Relaxed structures: amorphous Al31Ta26Hf23La20 oxide

A learned potential made each cell by melting and quenching, and DFT then relaxed it at 0 K.

A cell of the glass, with its volume free (Al10Hf8La7O64Ta9), relaxed in r2SCAN+rVV10:
98
Lattice="10.9693 0 0 0 10.9693 0 0 0 10.9693" pbc="T T T"
O 4.218 8.121 0.019
O 5.872 5.773 0.237
O 5.012 2.912 0.473
O 1.051 9.237 0.6
Hf 9.741 3.794 0.66
O 7.673 3.62 0.826
O 0.748 4.574 0.888
Hf 3.776 6.255 0.937
O 6.089 0.131 1.189
O 7.067 8.378 1.192
La 3.55 10.082 1.33
O 3.103 1.344 1.575
O 9.184 5.276 2.108
O 2.449 7.372 2.088
O 10.605 2.804 2.224
O 2.945 4.494 2.247
Al 1.003 8.418 2.168
Ta 6.862 9.804 2.354
Al 1.024 4.019 2.531
O 10.427 7.765 2.53
Ta 3.685 2.745 2.633
O 4.77 6.178 2.644
La 6.864 5.138 2.688
O 8.368 0.017 2.768
O 5.094 9.58 3.027
O 5.485 3.198 3.186
O 1.307 9.803 3.242
Ta 9.9 6.299 3.541
La 0.033 0.992 3.594
O 1.857 2.788 3.593
O 0.569 5.286 3.666
Hf 3.097 6.319 3.928
O 7.975 6.772 3.915
O 3.925 1.828 4.396
O 7.406 9.396 4.444
Al 7.986 0.126 4.5
O 6.508 1.003 4.743
O 1.618 7.46 4.706
O 9.168 4.104 4.807
Al 1.437 9.157 4.913
O 6.51 4.456 5.133
O 4.337 7.232 5.076
Ta 5.639 2.664 5.165
O 2.843 4.749 5.171
O 9.398 0.524 5.362
O 1.503 1.056 5.38
O 9.992 6.913 5.408
La 5.096 9.584 5.578
Ta 2.448 2.728 5.693
Hf 8.075 7.772 5.734
O 2.851 9.836 5.66
O 0.334 9.759 6.149
O 4.288 3.2 6.428
O 0.87 3.426 6.413
Ta 8.282 4.114 6.366
La 0.897 5.853 6.444
O 6.319 7.972 6.574
O 6.806 2.767 6.746
La 5.083 5.871 6.818
O 7.885 5.96 6.942
Al 9.83 10.664 6.902
O 8.898 9.044 7.067
Hf 1.887 10.828 7.142
O 5.877 0.467 7.465
O 2.652 1.688 7.509
O 8.907 2.593 7.506
O 9.936 4.754 7.532
O 2.816 6.664 7.524
O 0.098 0.745 7.786
Al 7.334 1.496 7.964
O 8.467 0.155 8.123
O 3.881 9.596 8.059
Hf 10.769 2.724 8.237
O 10.631 7.312 8.447
Ta 9.191 6.085 8.747
Al 8.209 9.452 8.732
O 1.535 9.465 8.801
Al 5.168 10.554 8.759
O 5.176 4.228 8.899
O 5.078 7.09 8.857
Hf 3.236 7.864 8.943
O 1.265 4.069 8.96
O 7.834 4.758 9.318
O 7.984 7.539 9.264
La 3.373 2.97 9.386
O 6.507 9.583 9.465
O 6.754 2.045 9.665
Ta 0.309 8.622 9.883
O 9.628 9.436 9.862
O 4.424 0.484 10.104
O 10.17 2.613 10.106
O 1.571 7.053 10.14
Ta 6.436 4.033 10.308
Al 1.209 5.258 10.301
O 10.167 5.494 10.263
Hf 6.276 7.702 10.326
O 3.046 5.052 10.542
Al 5.731 1.336 10.957

A cell of the glass, with its volume free (Al12Hf8La7O67Ta9), relaxed in r2SCAN+rVV10:
103
Lattice="11.0225 0 0 0 11.0225 0 0 0 11.0225" pbc="T T T"
Hf 8.743 1.829 0.14
O 7.688 0.108 0.156
Ta 5.658 1.353 0.161
O 1.533 2.504 0.324
O 4.551 8.097 0.438
Ta 3.353 3.663 0.559
O 5.3 3.473 0.747
O 0.086 5.27 0.651
Ta 6.531 7.808 0.732
O 8.576 8.087 0.722
O 3.494 5.435 1.128
O 2.767 10.062 1.197
Hf 7.002 4.642 1.38
O 1.689 7.505 1.436
O 10.222 1.958 1.487
Al 3.505 7.15 1.585
O 7.385 2.379 1.692
O 10.773 9.555 1.722
Al 1.442 9.167 1.856
O 5.346 0.79 2.028
Al 0.948 2.238 2.037
Al 0.518 6.26 1.956
O 6.222 6.435 2.148
O 6.813 9.03 2.234
O 2.66 3.082 2.328
Hf 8.924 8.81 2.526
O 8.631 4.896 2.657
O 10.253 7.049 2.905
O 1.222 0.727 2.966
O 3.808 7.915 3.145
O 1.59 5.62 3.222
O 6.181 3.964 3.338
La 3.542 10.806 3.315
Ta 6.034 2.057 3.368
O 9.243 10.71 3.417
O 0.432 3.184 3.515
La 9.21 2.553 3.567
O 1.593 9.378 3.613
Ta 0.001 10.561 3.981
Ta 2.077 4.032 4.189
O 8.262 7.89 4.172
Ta 8.859 5.987 4.255
La 5.84 7.944 4.275
O 7.332 1.339 4.394
O 4.532 1.622 4.378
O 3.924 4.079 4.552
Al 5.593 4.796 4.94
O 7.075 5.859 4.931
La 1.412 7.359 4.873
O 9.009 4.205 5.165
O 10.669 9.144 5.171
O 4.642 10.054 5.268
O 2.293 2.307 5.401
O 10.841 0.725 5.513
O 4.703 6.265 5.549
O 10.286 6.391 5.547
O 1.67 5.02 5.767
Al 4.096 2.659 5.889
O 5.852 3.381 6.01
Al 0.906 1.806 6.32
O 0.001 3.256 6.686
Al 9.322 3.661 6.805
O 2.653 7.808 6.834
La 9.004 10.089 6.812
O 4.776 1.314 7.02
Al 4.263 7.164 6.954
O 5.529 8.414 7.082
Ta 4.964 10.336 7.108
O 8.364 2.253 7.178
O 8.394 7.884 7.151
O 3.494 3.763 7.283
Hf 10.013 6.853 7.5
Hf 6.489 2.344 7.724
Hf 1.554 4.211 7.724
O 0.092 8.546 7.9
O 6.689 10.846 7.905
O 1.581 1.73 7.954
O 9.137 4.989 7.953
O 0.967 6.079 8.2
Al 1.661 7.75 8.268
O 3.572 10.082 8.27
O 4.478 6.282 8.426
O 6.023 4.105 8.586
Al 4.351 4.556 8.601
La 6.91 6.561 8.57
O 8.832 9.989 9.02
O 0.298 3.609 9.291
O 9.647 6.855 9.57
Ta 0.934 1.606 9.747
O 3.014 4.192 9.726
Al 7.142 10.239 9.664
O 10.16 1.19 9.824
O 6.846 1.975 9.798
O 2.137 8.266 9.83
O 6.702 8.519 9.914
Hf 10.052 4.942 10.101
O 1.556 10.896 10.074
La 10.378 9.022 10.285
Hf 3.354 9.744 10.315
O 5.321 10.682 10.315
O 3.897 1.767 10.725
O 8.563 3.899 10.924
O 6.9 6.036 10.868

A cell of the glass, with its volume free (Al10Hf8La7O64Ta9), relaxed in r2SCAN+rVV10:
98
Lattice="10.9254 0 0 0 10.9254 0 0 0 10.9254" pbc="T T T"
Ta 5.524 3.536 0.247
O 6.477 5.319 0.253
O 9.804 10.448 0.334
O 1.406 0.858 0.429
Al 0.944 2.558 0.469
O 1.486 9.297 0.583
O 4.036 10.638 0.562
Al 0.9 7.64 0.733
O 4.964 7.91 0.91
Ta 8.579 9.15 1.023
O 7.332 2.997 1.094
O 10.123 7.687 1.232
O 4.394 5.123 1.33
O 2.071 6.514 1.338
O 6.882 10.153 1.251
O 4.291 2.684 1.392
O 7.718 7.344 1.449
Al 2.424 10.648 1.441
O 9.7 4.895 1.556
Hf 5.864 6.418 1.946
Ta 5.157 9.63 1.942
O 1.007 3.357 2.03
O 3.24 9.319 2.624
O 2.732 1.018 2.729
Hf 9.106 6.434 2.662
Al 7.549 3.335 2.782
Al 10.422 3.783 2.756
O 8.851 9.531 2.825
Al 4.492 1.859 2.89
La 2.585 5.099 2.949
O 7.409 5.17 3.067
O 5.18 0.223 3.191
O 9.13 2.724 3.26
O 5.936 8.449 3.31
O 6.051 2.749 3.497
O 4.735 6.195 3.716
O 1.224 7.517 3.834
O 10.514 5.134 3.909
Al 2.297 8.842 4.044
O 9.457 7.542 4.327
O 1.558 10.359 4.404
O 3.808 2.366 4.521
Ta 2.221 1.163 4.604
O 0.754 2.245 4.708
O 7.755 0.029 4.835
Ta 8.782 9.373 4.872
Hf 5.265 7.77 5.078
La 5.899 4.486 5.224
Hf 0.172 6.549 5.209
La 9.547 1.621 5.438
O 1.978 5.457 5.41
La 5.752 0.947 5.498
O 6.982 6.81 5.468
O 3.26 8.354 5.521
O 10.218 10.226 5.463
O 7.571 2.776 5.676
O 4.621 6.164 6.3
O 5.455 9.531 6.292
O 2.96 0.458 6.418
O 9.675 6.583 6.733
O 8.148 8.846 6.682
Ta 2.854 6.33 6.903
O 1.078 7.294 7.007
O 5.486 2.873 7.077
Ta 7.764 6.767 7.276
O 7.341 4.927 7.384
Hf 3.625 9.512 7.406
O 1.805 2.796 7.579
O 9.349 2.762 7.586
Ta 7.296 2.843 7.664
O 7.309 0.851 7.856
Al 2.104 1.036 7.971
O 2.777 5.091 8.239
O 3.439 7.716 8.214
O 6.405 7.682 8.206
Hf 6.917 9.66 8.204
Ta 10.703 7.098 8.52
O 0.383 1 8.647
Hf 0.095 3.14 8.692
O 2.236 10.236 8.664
O 10.601 5.094 8.814
O 5.003 10.264 8.764
Al 3.03 3.37 8.894
O 10.551 8.95 8.887
O 8.807 6.957 9.041
O 3.413 1.605 9.065
O 7.37 3.306 9.503
O 4.47 4.07 9.705
O 7.786 9.655 9.937
Al 4.482 0.564 9.976
O 1.044 7.022 9.975
Hf 0.557 10.37 9.952
O 1.724 3.475 10.121
O 5.768 1.633 10.447
La 8.677 4.988 10.426
La 3.515 6.367 10.351
La 8.073 1.206 10.582
O 10.202 2.696 10.567

A cell of the glass, with its volume free (Al11Hf8La6O64Ta9), relaxed in r2SCAN+rVV10:
98
Lattice="10.8209 0 0 0 10.8209 0 0 0 10.8209" pbc="T T T"
O 7.922 10.069 0.083
O 0.528 6.846 0.334
O 7.452 1.854 0.4
Al 2.174 6.048 0.362
Hf 0.727 3.276 0.47
O 2.585 2.104 0.7
O 10.76 9.482 0.696
O 5.056 3.528 0.824
Ta 4.341 1.801 1.209
O 8.645 7.499 1.237
Al 9.064 9.227 1.172
O 5.575 5.775 1.314
O 5.344 9.342 1.472
O 2.398 9.415 1.515
O 7.873 3.915 1.713
O 10.54 2.019 1.805
Hf 6.517 7.526 1.955
O 2.48 6.225 2.064
O 0.746 4.245 2.27
Ta 6.211 4.226 2.411
La 8.381 1.419 2.496
La 10.638 6.308 2.572
O 9.436 10.189 2.601
O 5.746 2.219 2.679
Hf 0.643 9.931 2.711
O 3.894 0.644 2.755
Ta 3.921 9.365 2.836
O 4.572 7.574 3.194
O 7.344 8.851 3.171
O 6.935 5.996 3.286
Al 3.374 6.252 3.544
Hf 0.409 2.812 3.652
O 0.369 8.207 3.657
O 0.779 0.761 3.823
Al 5.361 1.006 3.969
O 4.511 4.86 4.006
O 2.471 9.363 4.131
O 7.099 0.663 4.3
O 2.283 2.863 4.344
O 6.883 3.737 4.287
O 5.091 10.042 4.274
O 9.296 2.587 4.444
O 0.22 4.665 4.83
O 2.353 6.598 4.913
Ta 7.308 9.642 4.867
Al 3.755 3.507 4.98
O 4.613 1.968 5.208
Hf 6.409 5.735 5.231
Al 1.534 8.161 5.273
La 2.502 0.602 5.4
O 7.135 7.676 5.505
O 9.007 9.725 5.582
Ta 7.945 3.086 5.804
O 8.417 5.322 5.784
O 10.69 7.301 6.118
O 0.802 9.658 6.129
Ta 10.239 5.447 6.271
O 3.594 4.086 6.616
O 5.174 6.71 6.57
O 6.352 9.861 6.607
O 7.255 1.641 6.685
O 6.451 4.198 6.685
O 2.715 8.238 6.91
O 9.582 3.331 6.959
O 1.237 1.712 7.129
Ta 10.115 9.137 7.156
O 4.045 0.087 7.317
Al 5.828 0.719 7.437
Ta 6.472 7.952 7.362
Al 5.033 3.805 7.619
La 2.73 6.071 7.659
O 8.445 8.276 7.748
O 9.866 0.083 7.961
Ta 10.4 1.886 8.047
O 0.171 5.393 7.993
Al 3.505 9.359 7.957
O 5.074 2.199 8.225
O 6.912 6.587 8.567
O 5.049 8.714 8.637
O 0.105 8.392 8.815
O 6.657 0.092 8.924
O 4.534 4.953 8.858
La 2.936 1.556 9.005
O 8.856 2.152 9.303
O 2.502 10.011 9.274
O 0.628 2.06 9.597
La 9.383 6.42 9.694
Al 7.9 0.799 9.91
O 7.422 4.651 9.989
O 2.845 7.235 10.036
Hf 5.843 5.731 10.086
Hf 5.878 9.619 10.337
O 2.023 4.521 10.408
Hf 1.428 8.707 10.384
O 4.728 0.567 10.696
Al 8.317 3.366 10.721
O 9.876 4.269 10.736
O 6.348 7.688 10.719

A cell of the glass, with its volume free (Al11Hf8La8O67Ta9), relaxed in r2SCAN+rVV10:
103
Lattice="11.0593 0 0 0 11.0593 0 0 0 11.0593" pbc="T T T"
O 5.612 8.756 0.049
Al 7.55 6.307 0.217
O 8.485 4.814 0.31
O 8.265 7.97 0.26
O 0.058 5.932 0.352
Hf 3.506 9.743 0.478
La 10.514 8.081 0.743
O 2.825 5.424 0.797
O 7.258 10.807 0.79
O 10.323 0.134 0.902
Al 8.646 0.881 0.972
O 4.297 3.307 1.022
O 1.59 9.865 1.008
O 3.633 7.784 1.275
Al 2.545 3.62 1.376
O 6.238 6.25 1.359
O 9.387 2.489 1.636
Hf 10.118 4.553 1.568
O 6.373 1.915 1.653
O 2.269 1.835 1.812
Hf 5.579 8.028 2.107
Al 0.409 10.555 2.113
O 4.558 10.092 2.245
Al 3.252 6.321 2.291
O 0.953 4.14 2.366
O 9.486 6.226 2.46
Hf 6.161 0.108 2.753
O 8.345 0.519 2.843
O 10.592 9.18 2.83
La 5.724 4.011 2.94
O 6.951 9.223 2.886
O 3.348 4.48 3.062
O 1.9 6.589 3.384
O 4.683 6.713 3.361
O 9.72 3.948 3.546
O 1.194 0.061 3.591
Ta 2.625 1.37 3.562
O 4.591 1.714 3.612
Ta 9.029 2.169 3.641
Ta 1.632 4.724 4.127
O 7.39 2.612 4.349
Hf 9.153 5.751 4.443
O 7.21 5.237 4.518
La 8.675 9.709 4.466
O 1.735 2.683 4.56
La 0.679 8.066 4.81
O 9.9 1.187 4.94
O 0.171 5.59 4.916
O 9.538 7.612 4.913
O 6.137 10.941 4.871
O 3.211 0.286 5.15
O 6.927 8.18 5.406
O 5.308 3.631 5.5
Hf 5.035 1.575 5.705
La 5.12 6.339 5.662
O 2.658 4.98 5.79
O 4.37 8.704 5.754
O 9.239 4.253 6.114
La 0.659 0.796 6.316
Hf 7.22 3.787 6.298
Al 3.432 10.038 6.271
O 10.392 9.69 6.365
Ta 6.143 9.419 6.499
O 6.71 1.826 6.842
O 1.754 7.513 6.801
O 7.803 10.369 6.996
O 3.59 1.94 7.126
O 6.919 5.591 7.125
O 1.926 9.962 7.069
O 4.728 10.771 7.288
Ta 2.164 5.898 7.438
O 0.421 2.66 7.646
O 0.216 5.44 7.74
O 4.033 6.181 7.742
Ta 10.205 3.952 7.811
O 6.058 8.216 7.967
O 8.843 7.78 8.058
Ta 9.571 9.526 8.087
O 9.868 0.531 8.187
O 8.245 3.215 8.226
Al 7.294 6.941 8.174
Hf 7.796 0.991 8.439
Ta 3.936 1.095 8.775
Al 1.768 9.671 8.807
O 2.085 0.393 9.142
O 0.078 9.259 9.214
O 5.916 1.027 9.287
O 2.147 5.995 9.377
O 8.137 10.09 9.437
O 3.973 2.724 9.594
O 10.099 3.753 9.732
O 6.812 6.322 9.712
O 3.063 8.904 9.696
La 4.435 6.781 9.992
Al 8.295 3.485 10.116
La 0.211 1.608 10.215
O 8.562 1.68 10.36
O 6.54 3.457 10.367
Al 1.474 5.206 10.726
Al 7.256 9.405 10.822
O 4.182 0.482 10.912
O 1.429 3.467 10.945
Ta 5.384 2.191 11.044

A cell of the glass, with its volume free (Al10Hf8La7O64Ta9), relaxed in r2SCAN+rVV10:
98
Lattice="10.8993 0 0 0 10.8993 0 0 0 10.8993" pbc="T T T"
O 7.438 7.911 0.24
O 10.091 4.032 0.631
O 10.722 6.681 0.617
La 7.589 3.908 0.743
Al 9.205 7.685 0.74
Hf 1.837 6.853 0.766
La 5.353 7.273 0.774
O 3.459 5.635 0.939
O 3.268 8.38 0.955
Al 4.215 4.075 1.294
O 7.445 0.022 1.444
Al 5.718 0.071 1.604
O 2.625 0.307 1.563
O 8.546 6.115 1.625
O 10.19 0.867 1.752
Al 10.191 5.378 1.835
O 5.219 1.625 2.346
O 2.921 3.325 2.28
O 5.585 4.529 2.327
O 1.044 5.397 2.304
O 1.339 8.22 2.32
O 9.531 8.606 2.277
Al 8.568 0.907 2.441
Ta 2.827 9.558 2.414
O 4.943 9.57 2.383
O 8.174 2.636 2.646
La 0.968 1.656 3.097
O 6.035 7.154 3.206
Al 0.035 9.008 3.232
Ta 2.367 4.723 3.449
O 9.648 4.86 3.508
O 1.131 10.338 3.622
O 3.466 6.172 3.722
La 8.428 7.067 3.887
O 8.674 0.327 4.051
Ta 4.87 1.883 4.145
Hf 5.398 5.458 4.192
O 3.324 9.134 4.262
O 3.068 1.347 4.413
Hf 8.541 3.471 4.408
Hf 5.312 8.678 4.421
O 5.614 0.095 4.498
O 1.512 3.733 4.739
O 4.163 3.823 4.712
O 10.575 8.236 4.793
O 7.262 8.964 4.848
O 6.601 2.547 4.873
Al 7.332 10.703 4.921
O 10.146 2.397 4.99
O 7.267 5.138 4.97
O 5.042 6.921 5.624
La 2.777 10.539 6.036
O 9.35 6.397 6.258
O 4.67 1.913 6.363
Hf 2.827 3.295 6.421
O 4.994 9.326 6.492
O 7.406 0.528 6.555
O 8.313 3.265 6.692
Ta 10.383 7.973 6.661
O 1.454 1.863 6.82
Ta 6.468 2.294 6.923
Hf 10.404 2.313 6.948
O 2.159 4.984 7.024
O 0.737 9.544 7.073
Hf 7.979 5.38 7.342
O 6.807 6.985 7.429
O 8.894 8.934 7.391
Ta 4.909 7.732 7.468
O 2.967 7.803 7.457
O 6.124 4.169 7.631
Al 8.436 10.612 7.704
O 0.575 7.141 7.926
O 9.778 0.765 7.973
O 10.304 3.824 8.297
Al 2.199 6.212 8.314
O 3.533 3.095 8.382
O 3.076 10.287 8.392
O 4.059 5.897 8.616
O 6.134 1.728 8.658
Ta 1.688 9.047 8.732
Ta 4.85 4.291 9.134
O 8.537 6.099 9.062
Hf 7.736 8.034 9.188
O 5.592 8.222 9.197
O 7.612 10.329 9.211
O 1.61 5.116 9.818
O 2.165 7.505 9.775
Al 6.766 0.779 10.033
Ta 0.25 3.887 9.963
La 3.146 1.082 10.102
O 9.535 8.68 10.13
O 1.145 10.177 10.089
O 0.958 2.218 10.189
O 6.02 5.178 10.371
La 9.856 0.095 10.535
O 8.027 1.924 10.519
O 4.463 3.152 10.744
O 5.272 0.268 10.818
